Relaxed structures from a DFT study of C on N's site next to interstitial H in Si2N2O (Cmc21)

They can include metastable forms, forms that only their symmetry keeps from distorting, and reference structures, such as a clean host or a free molecule. Many lattices were held, and may come from another functional. Learned potentials proposed many of the starting structures, and made any amorphous part.

A supercell with the defect (1 C, 1 H, 63 N, 32 O and 64 Si atoms, charge -1, net moment 1 μB), relaxed in HSE06:
161
Lattice="4.4423 8.2515 -9.7118 -4.4423 -8.2515 -9.7118 -13.327 -2.7505 0" pbc="T T T"
N -1.927 -0.686 -18.662
Si -11.787 -3.75 -17.07
Si -10.485 -0.879 -17.004
Si -7.323 -0.834 -16.996
Si -1.588 -0.813 -16.976
O -8.893 -1.151 -16.772
O -13.368 -3.793 -16.616
N -11.378 -2.144 -16.279
N -6.389 -2.072 -16.242
N -2.517 -2.066 -16.243
N -6.952 0.678 -16.242
N -2.003 0.687 -16.231
Si -7.305 -4.678 -14.551
Si -11.76 -1.963 -14.622
Si -6.018 -1.927 -14.57
Si -2.877 -1.918 -14.569
Si -10.476 0.801 -14.58
Si -7.326 0.821 -14.569
Si -1.579 0.829 -14.574
Si -10.427 -4.667 -14.526
O -0.004 1.133 -14.351
O -4.448 -1.594 -14.323
O -8.902 1.13 -14.336
O -8.857 -4.351 -14.225
N -10.823 -6.186 -13.786
N -11.378 -3.435 -13.794
N -6.367 -3.438 -13.814
N -2.495 -3.424 -13.814
N -10.856 -0.705 -13.832
N -6.954 -0.694 -13.827
N -1.961 -0.675 -13.809
N -6.406 2.066 -13.819
N -2.49 2.076 -13.811
Si -10.481 -0.847 -12.16
Si -7.333 -0.835 -12.154
Si -10.457 -6.332 -12.124
Si -7.31 -6.336 -12.136
Si -11.767 -3.581 -12.136
Si -6.013 -3.58 -12.138
Si -2.868 -3.57 -12.141
Si -1.585 -0.823 -12.138
Si -6.03 1.929 -12.137
Si -2.877 1.924 -12.143
Si -1.576 4.673 -12.143
Si 1.574 4.668 -12.149
O -8.882 -6.646 -11.877
O -13.341 -3.901 -11.895
O -4.44 -3.897 -11.893
O -8.907 -1.17 -11.924
O -4.449 1.601 -11.922
O -0.001 4.371 -11.908
N -15.262 -7.552 -11.389
N -11.373 -7.58 -11.371
N -10.846 -4.825 -11.373
N -6.93 -4.829 -11.384
N -11.399 -2.076 -11.376
N -6.406 -2.077 -11.39
N -2.507 -2.063 -11.382
N -10.862 0.659 -11.397
N -6.964 0.671 -11.419
N -1.964 0.68 -11.379
N -2.47 3.419 -11.384
N -6.351 3.472 -11.44
N 1.965 6.17 -11.385
Si -5.971 3.635 -9.753
Si -16.195 -10.144 -9.724
Si -14.898 -7.409 -9.711
Si -11.754 -7.427 -9.705
Si -6.012 -7.425 -9.709
Si -10.466 -4.672 -9.708
Si -7.317 -4.682 -9.714
Si -11.777 -1.926 -9.709
Si -6.039 -1.93 -9.714
Si -2.888 -1.918 -9.711
Si -10.481 0.81 -9.726
Si -7.316 0.818 -9.728
Si -1.602 0.835 -9.705
Si -2.858 3.599 -9.716
Si -1.559 6.329 -9.708
Si 1.587 6.328 -9.713
O -13.323 -7.093 -9.471
O -4.448 -7.072 -9.489
O -8.89 -4.355 -9.476
O -4.462 -1.611 -9.478
O -8.914 1.082 -9.516
O -0.025 1.14 -9.466
O -4.397 4.034 -9.546
O 0.014 6.671 -9.486
N -15.282 -8.903 -8.965
N -11.374 -8.935 -8.953
N -10.84 -6.179 -8.952
N -6.955 -6.191 -8.957
N -11.387 -3.43 -8.953
N -6.391 -3.446 -8.96
N -2.496 -3.419 -8.956
N -6.976 -0.715 -8.966
N -1.973 -0.673 -8.951
C -6.365 2.095 -8.96
N -1.903 4.816 -8.953
N 1.937 4.814 -8.961
N -6.889 4.891 -8.999
N -10.869 -0.683 -8.95
N -2.522 2.081 -8.946
H -7.697 2.935 -8.182
Si -10.479 -6.326 -7.28
Si -7.335 -6.321 -7.284
Si -11.76 -3.574 -7.282
Si -6.024 -3.576 -7.286
Si -2.871 -3.592 -7.286
Si -10.463 -0.821 -7.287
Si -7.315 -0.815 -7.286
Si -1.577 -0.831 -7.285
Si -2.872 1.919 -7.263
Si -1.567 4.669 -7.276
Si 1.571 4.675 -7.285
Si -5.977 1.922 -7.242
O -13.331 -3.911 -7.055
O -8.907 -6.635 -7.043
O -4.449 -3.892 -7.047
O -8.893 -1.14 -7.041
O 0.003 4.341 -7.024
O -4.406 1.556 -6.928
N -15.295 -7.601 -6.537
N -10.844 -4.817 -6.526
N -6.947 -4.817 -6.53
N -11.39 -2.062 -6.533
N -6.402 -2.072 -6.529
N -2.492 -2.08 -6.529
N -10.827 0.69 -6.529
N -6.92 0.665 -6.496
N -1.915 0.682 -6.53
N -6.296 3.438 -6.462
N -2.498 3.435 -6.516
Si -10.468 -4.676 -4.853
Si -7.317 -4.673 -4.857
Si -11.751 -1.911 -4.86
Si -6.022 -1.92 -4.859
Si -2.869 -1.932 -4.859
Si -10.448 0.839 -4.859
Si -1.564 0.821 -4.854
Si -7.301 0.829 -4.842
O -8.891 -4.36 -4.62
O -4.444 -1.611 -4.621
O -8.878 1.155 -4.602
O 0.004 1.155 -4.604
N -11.383 -3.419 -4.118
N -6.399 -3.428 -4.101
N -2.497 -3.441 -4.108
N -10.825 -0.668 -4.109
N -6.935 -0.684 -4.085
N -1.946 -0.688 -4.103
N -2.486 2.059 -4.094
Si -11.746 -3.557 -2.442
Si -10.458 -0.812 -2.435
Si -7.312 -0.832 -2.418
Si -1.565 -0.833 -2.43
O -13.319 -3.893 -2.2
O -8.888 -1.141 -2.185
N -6.395 -2.077 -1.663
N -11.401 -2.037 -1.697
N -1.953 0.668 -1.668
